Relaxed structures from a DFT study of SOCl2 adsorbed on β-Si3N4(0001) with 6.0 NH2 and 6.0 NH per nm²

They can include metastable forms and reference structures, such as a clean host or a free molecule. Learned potentials proposed many of the starting structures, and made any amorphous part.

A slab (Cl2H45N69OSSi45), relaxed in r2SCAN+rVV10 with the first 60 atoms held:
163
Lattice="13.1581 0 0 -6.5791 11.3953 0 0 0 30" pbc="T T F"
H 10.907 0.976 5
H 6.859 1.361 5
H 1.971 1.461 5
H 4.328 4.775 5
H 0.28 5.159 5
H 8.55 5.26 5
H -2.251 8.573 5
H 6.859 8.957 5
H 1.971 9.058 5
H 4.546 1.866 5.36
H -0.657 2.727 5.36
H 9.268 3.005 5.359
H -2.033 5.664 5.36
H 5.922 6.525 5.36
H 2.689 6.803 5.359
H 4.546 9.463 5.36
H -0.657 10.323 5.36
H -3.89 10.602 5.359
N 8.772 0 6.197
Si 10.487 0.212 6.197
Si 7.731 1.379 6.197
Si 1.52 2.207 6.197
N -0.203 2.392 6.197
N 4.609 2.426 6.197
N 8.752 2.779 6.197
N 2.193 3.798 6.197
Si 3.908 4.011 6.197
Si 1.152 5.177 6.197
Si 8.099 6.006 6.197
N -1.97 6.225 6.197
N 6.376 6.191 6.197
N 2.173 6.577 6.197
N -4.386 7.597 6.197
Si -2.672 7.809 6.197
Si 7.731 8.975 6.197
Si 1.52 9.804 6.197
N -0.203 9.989 6.197
N 4.609 10.023 6.197
N -4.406 10.375 6.197
N 4.386 0 7.649
N 10.985 1.02 7.649
N 1.97 1.372 7.649
N 6.782 1.406 7.649
Si 5.059 1.591 7.649
Si -1.152 2.42 7.649
Si 9.251 3.586 7.649
N -2.193 3.799 7.649
N 4.406 4.818 7.649
N 0.203 5.205 7.649
N 8.549 5.171 7.649
Si -1.52 5.389 7.649
Si 5.427 6.218 7.649
Si 2.672 7.384 7.649
N 4.386 7.597 7.649
N -2.173 8.617 7.649
N 1.97 8.969 7.649
N 6.782 9.003 7.649
Si 5.059 9.188 7.649
Si -1.152 10.017 7.649
Si -3.908 11.183 7.649
N 8.771 0.001 9.129
Si 10.491 0.203 9.103
Si 7.737 1.392 9.104
Si 1.506 2.208 9.103
N -0.219 2.392 9.095
N 4.618 2.413 9.096
N 8.759 2.793 9.095
N 2.193 3.799 9.13
Si 3.914 3.998 9.103
Si 1.159 5.19 9.103
Si 8.085 6.005 9.102
N -1.96 6.211 9.094
N 6.359 6.189 9.095
N 2.182 6.592 9.097
N -4.385 7.595 9.127
Si -2.665 7.795 9.1
Si 7.741 8.985 9.1
Si 1.506 9.806 9.1
N -0.219 9.988 9.093
N 4.615 10.011 9.096
N -4.4 10.389 9.095
Si 5.081 9.18 10.549
Si -1.17 10.004 10.548
N 4.384 0 10.646
N 10.99 1.003 10.557
N 1.95 1.378 10.557
N 6.794 1.422 10.562
Si 5.073 1.587 10.558
Si -1.161 2.408 10.558
Si 9.25 3.604 10.555
N -2.19 3.8 10.645
N 4.411 4.798 10.558
N 0.218 5.221 10.558
N 8.531 5.175 10.556
Si -1.502 5.387 10.557
Si 5.417 6.203 10.557
Si 2.667 7.402 10.56
N -2.174 8.599 10.553
N 1.956 8.977 10.557
N 6.798 9.008 10.554
Si -3.915 11.201 10.556
N 4.388 7.596 10.654
N -0.161 2.414 11.943
N 4.559 2.446 11.944
N 8.764 2.726 11.936
N 6.423 6.214 11.939
N -2.017 6.253 11.935
N 2.177 6.528 11.947
N -0.156 10.017 11.921
N 4.583 10.062 11.927
N -4.407 10.323 11.938
Si 10.485 0.234 12.026
Si 7.731 1.369 12.021
Si 1.534 2.209 12.024
Si 3.896 4.022 12.022
Si 1.142 5.163 12.025
Si 8.118 6.004 12.023
Si -2.685 7.823 12.019
Si 7.726 8.96 12.018
Si 1.534 9.826 12.01
N 8.783 0.005 12.17
N 2.191 3.8 12.18
N 8.768 7.595 12.182
H 4.112 1.815 12.612
H 9.518 2.691 12.622
H -0.504 3.085 12.63
H -2.417 5.62 12.627
H 2.945 6.454 12.615
H 6.068 6.868 12.633
H -3.652 10.282 12.623
H -0.52 10.651 12.628
H 4.416 9.435 12.703
N 2.11 1.383 13.425
N 4.335 4.929 13.427
N 0.144 5.095 13.432
N 8.68 5.177 13.429
N -2.232 8.726 13.418
N 6.733 8.915 13.442
N 10.908 1.103 13.45
N 6.76 1.321 13.455
H 6.013 2.004 13.502
H 1.705 8.018 13.53
H -1.241 8.868 13.547
N 1.865 9.018 13.512
H 1.822 0.429 13.58
H 11.875 1.325 13.629
H 8.367 4.229 13.58
H 5.318 5.107 13.574
H -0.508 5.85 13.584
H 6.219 9.757 13.656
H 2.692 9.254 14.042
H 10.409 0.844 14.29
H 7.316 1.356 14.301
H 2.109 1.918 14.281
H 3.893 4.611 14.279
H 0.637 4.869 14.285
H 8.662 5.715 14.283
H -2.662 8.427 14.283
H 7.242 8.607 14.261
S 0.329 10.269 15.275
O 1.502 10.944 15.775
Cl 0.228 8.38 16.264
Cl -1.301 11.172 16.358
